Relaxed surfaces of Sr3Al2O6 (R-3)

Miller indices refer to the conventional cell with roughly a = 11.2 Å, c = 13.8 Å. A slab's termination, or an adsorbate's site, needn't be the most stable one. Unless it was free, the lattice is the bulk crystal's, which may come from another functional.

A (10-11) slab (12 Al, 36 O and 18 Sr atoms), relaxed in r2SCAN with the first 28 atoms held:
66
Lattice="7.9735 0 0 -0.0676 7.9733 0 0 0 31.3459" pbc="T T F"
O 6.179 1.671 12.11
Al 2.243 2.083 13.44
Al 5.842 5.787 13.364
Al 5.67 2.359 13.638
O 6.073 4.068 13.625
Sr 1.854 6.068 13.717
O 7.4 6.404 13.842
O 3.949 2.099 13.857
O 1.551 3.616 13.929
O 4.304 6.283 14.039
O 1.773 0.521 14.053
O 6.274 1.894 15.206
Sr 3.919 0.067 15.673
Sr 7.906 0.067 15.673
Sr 3.885 4.054 15.673
Sr 7.872 4.054 15.673
O 1.497 6.214 16.14
O 3.467 1.824 17.307
O 5.998 7.587 17.293
O 6.22 4.492 17.416
O 0.37 1.703 17.504
O 3.822 6.008 17.489
Sr 5.916 2.04 17.629
O 1.698 4.039 17.721
Al 2.101 5.749 17.708
Al 5.528 6.024 17.906
Al 1.929 2.32 17.982
O 1.592 6.436 19.236
Sr 0.366 4.19 8.131
Sr 3.633 7.532 8.069
O 1.778 6.063 8.293
O 5.886 7.53 9.063
O 0.383 1.958 9.272
O 3.447 1.393 9.496
O 6.504 4.501 9.538
Sr 5.955 1.951 9.638
Al 2.281 5.609 9.926
Al 5.693 6.016 9.946
O 3.938 6.058 9.947
Al 1.962 2.18 10.02
O 1.896 3.932 10.001
O 1.565 6.325 11.346
O 1.844 1.793 11.736
Sr -0.034 4.031 11.74
O 5.974 6.295 11.666
Sr 3.868 7.969 11.704
Sr 7.951 0.019 11.837
Sr 7.853 0.04 19.442
O 5.728 6.402 19.621
Sr 3.841 0.049 19.708
O 1.746 1.939 19.693
Sr 7.896 3.908 19.699
O 6.423 1.779 20.042
O 3.918 2.023 21.314
O 5.889 4.153 21.279
Al 5.732 5.891 21.301
Al 2.166 2.122 21.389
Al 5.618 2.423 21.413
Sr 1.698 6.19 21.742
O 7.213 6.612 21.914
O 1.8 3.733 22.002
O 4.152 6.196 22.022
O 1.499 0.675 22.114
Sr 4.039 3.962 23.022
O 5.913 2.176 23.118
Sr 7.462 0.534 23.272

A (10-11) slab (12 Al, 36 O and 18 Sr atoms), relaxed in r2SCAN with the first 27 atoms held:
66
Lattice="7.9735 0 0 -0.0676 7.9733 0 0 0 30.0916" pbc="T T F"
Sr 3.852 0.134 12.11
Sr 7.838 0.134 12.11
Sr 3.818 4.121 12.11
Sr 7.805 4.121 12.11
O 1.429 6.281 12.577
O 3.4 1.891 13.744
O 5.93 7.654 13.73
O 0.303 1.77 13.94
O 6.152 4.559 13.853
O 3.754 6.075 13.926
Sr 5.849 2.107 14.066
Al 2.033 5.816 14.145
O 1.63 4.106 14.157
Al 5.46 6.091 14.343
Al 1.861 2.387 14.419
O 1.524 6.503 15.673
Sr 3.818 0.168 16.096
Sr 7.805 0.168 16.096
O 1.863 1.984 16.128
Sr 7.771 4.154 16.096
O 5.705 6.325 16.065
O 6.043 1.805 16.52
Al 2.108 2.217 17.85
Al 5.707 5.922 17.774
Al 5.535 2.493 18.048
O 5.938 4.202 18.035
Sr 1.719 6.202 18.127
O 1.998 6.876 7.896
Sr 7.279 3.777 7.961
O 6.031 6.23 8.137
Sr 4.145 7.861 8.209
Sr 0.06 0.122 8.371
O 1.174 2.432 8.361
O 6.152 1.677 8.539
Al 5.838 5.784 9.827
Al 2.046 2.176 9.861
O 3.799 1.849 9.967
Al 5.481 2.3 10.032
O 5.853 4.022 10.067
Sr 1.828 5.998 10.093
O 1.521 0.59 10.464
O 4.3 6.347 10.505
O 7.357 6.223 10.571
O 1.839 3.602 10.898
O 5.968 1.866 11.675
O 3.816 2.26 18.245
O 1.423 3.745 18.389
O 7.247 6.528 18.37
O 1.702 0.665 18.581
O 4.2 6.428 18.562
O 6.037 2.028 19.685
Sr 3.858 4.192 19.843
Sr 7.601 4.246 19.986
Sr 7.814 0.258 20.137
Sr 3.826 0.441 20.06
O 1.257 6.088 20.65
O 5.695 4.739 21.55
O 3.347 2.372 21.571
O 0.319 2.29 21.668
O 5.966 7.817 21.798
Al 5.247 6.311 22.028
Al 2.022 5.838 22.144
O 3.556 6.58 22.144
Sr 5.867 2.268 22.189
Al 1.829 2.838 22.213
O 1.804 4.376 22.98

A (01-12) slab (12 Al, 36 O and 18 Sr atoms), relaxed in r2SCAN with the first 24 atoms held:
66
Lattice="7.9735 0 0 0 11.2284 0 0 0 27.5882" pbc="T T F"
O 6.065 4.144 11.782
O 6.274 7.232 11.932
O 1.66 1.955 12.333
O 1.551 9.351 12.255
O 6.073 9.885 12.363
O 5.84 1.551 12.482
Al 5.842 0.053 13.4
O 0.37 5.466 13.414
O 3.467 5.691 13.362
Sr 5.916 5.614 13.741
Sr 1.854 0 13.847
Sr 3.885 2.807 13.794
Sr 7.872 2.807 13.794
Sr 3.885 8.421 13.794
Sr 7.872 8.421 13.794
O 7.4 0.148 14.174
Al 1.929 5.561 14.189
O 4.304 11.151 14.227
O 1.931 4.064 15.106
O 1.698 6.957 15.226
O 6.111 3.66 15.255
O 6.22 7.492 15.333
O 1.497 9.61 15.657
O 1.705 1.47 15.806
O 3.563 0.142 7.65
O 0.35 0.194 7.741
Sr 5.974 10.595 7.984
Sr 0.114 2.462 8.434
Al 1.981 11.07 8.43
Sr 3.925 2.254 8.475
O 1.952 1.31 9.536
O 6.064 1.953 9.518
O 1.861 9.743 9.522
O 6.412 9.305 9.722
O 1.271 3.836 9.956
O 1.856 6.955 10.478
Al 2.113 2.56 10.803
O 3.833 2.999 10.811
Al 2.273 8.607 10.784
Sr 0.041 10.816 10.891
Sr 0.001 5.68 11.024
Sr 3.82 5.796 11.015
Al 5.563 2.624 11.122
O 3.963 8.386 11.239
Al 5.676 8.68 11.159
Al 2.08 8.172 16.426
Al 2.167 3.013 16.483
Sr 7.813 0.058 16.562
Sr 4.105 0.207 16.62
O 3.864 2.729 16.576
Sr 7.747 5.285 16.573
O 3.835 8.498 16.622
Al 5.559 3.015 16.842
Al 5.579 8.173 16.76
O 6.054 1.393 17.167
O 6.262 9.547 17.603
O 1.319 3.808 17.772
O 6.009 4.228 18.017
O 5.767 6.991 18.067
O 1.609 7.646 18.088
Al 5.771 5.515 19.141
Sr 3.773 7.89 19.067
Sr 7.549 8.17 19.143
Sr 1.706 5.039 19.572
O 4.149 5.772 19.874
O 7.359 5.923 19.896

A (0001) slab (18 Al, 54 O and 27 Sr atoms), relaxed in r2SCAN with the first 37 atoms held:
99
Lattice="11.2284 0 0 -5.6142 9.7241 0 0 0 29.0927" pbc="T T F"
Sr 0 0 12.108
Al -2.556 4.946 12.342
Al 2.609 5.038 12.342
Al -0.053 9.464 12.342
O 5.466 1.459 12.62
O 7.232 4.004 12.62
O 4.144 4.261 12.62
O -1.343 3.917 13.087
O 2.894 6.603 13.087
O -1.551 8.929 13.087
Sr 2.807 1.621 13.204
Sr 8.421 1.621 13.204
Sr 5.614 6.483 13.204
O 1.551 4.037 13.32
O -2.894 6.363 13.32
O 1.343 9.049 13.32
O 0.148 1.783 13.788
O -4.144 8.704 13.788
O 3.996 8.961 13.788
Al 0.053 3.501 14.065
Al -2.609 7.928 14.065
Al 2.556 8.02 14.065
Sr 5.614 3.241 14.3
O 7.492 2.068 15.417
O 3.66 2.202 15.417
O 5.691 5.454 15.417
Sr 0 0 15.525
Sr 5.614 0 15.525
Sr -2.807 4.862 15.525
Sr 2.807 4.862 15.525
O -0.077 4.27 15.633
O 1.955 7.522 15.633
O -1.878 7.656 15.633
Sr 0 6.483 16.75
Al 3.059 1.705 16.985
Al 8.223 1.797 16.985
Al 5.561 6.223 16.985
O -0.943 4.553 7.671
O 2.143 6.63 7.671
O -1.199 8.264 7.671
Al -0.252 3.057 7.99
Al 3.093 7.977 7.99
Al -2.841 8.414 7.99
O 2.287 0.158 8.625
O 9.948 1.902 8.625
O 1.352 2.994 8.569
O -3.697 7.056 8.569
O 4.608 7.664 8.625
O 2.345 9.398 8.569
Sr 5.484 0.537 8.721
Sr 8.022 4.481 8.721
Sr 3.337 4.706 8.721
Sr 0 6.483 8.653
O 7.23 2.237 9.335
O 3.937 2.344 9.335
O 5.676 5.142 9.335
Al 8.593 1.15 9.422
Al 2.314 1.707 9.422
Al 5.935 6.867 9.422
O 1.945 5.343 10.733
O -1.96 5.369 10.733
O 0.015 8.737 10.733
Sr 5.614 3.241 10.916
O 9.03 0.614 11.031
O 1.631 1.596 11.031
Sr 0.175 3.577 11.038
O 6.181 7.513 11.031
Sr -2.604 7.784 11.038
Sr 2.428 8.087 11.038
O 9.541 0.719 17.22
O 1.466 1.101 17.22
O 5.835 7.904 17.22
O 4.184 0.451 17.565
O 8.746 3.398 17.565
O 3.913 5.875 17.565
Sr 0.13 3.171 17.897
Sr -2.933 8.026 17.897
Sr 2.803 8.251 17.897
O 6.94 1.127 18.079
O 3.12 3.15 18.079
O 6.782 5.447 18.079
O 1.384 5.339 18.566
O -1.683 5.856 18.566
O 0.298 8.253 18.566
Al 5.523 0.238 18.736
Al 8.261 4.665 18.736
Al 3.058 4.822 18.736
Sr 0 0 18.852
Sr 5.614 3.241 19.418
O -0.012 2.077 20.023
O -3.81 8.696 20.023
O 3.821 8.675 20.023
Sr 0 6.483 20.067
O 4.987 1.031 20.183
O 7.842 3.803 20.183
O 4.013 4.89 20.183
Sr 2.554 1.216 20.264
Sr 8.899 1.604 20.264
Sr 5.39 6.905 20.264
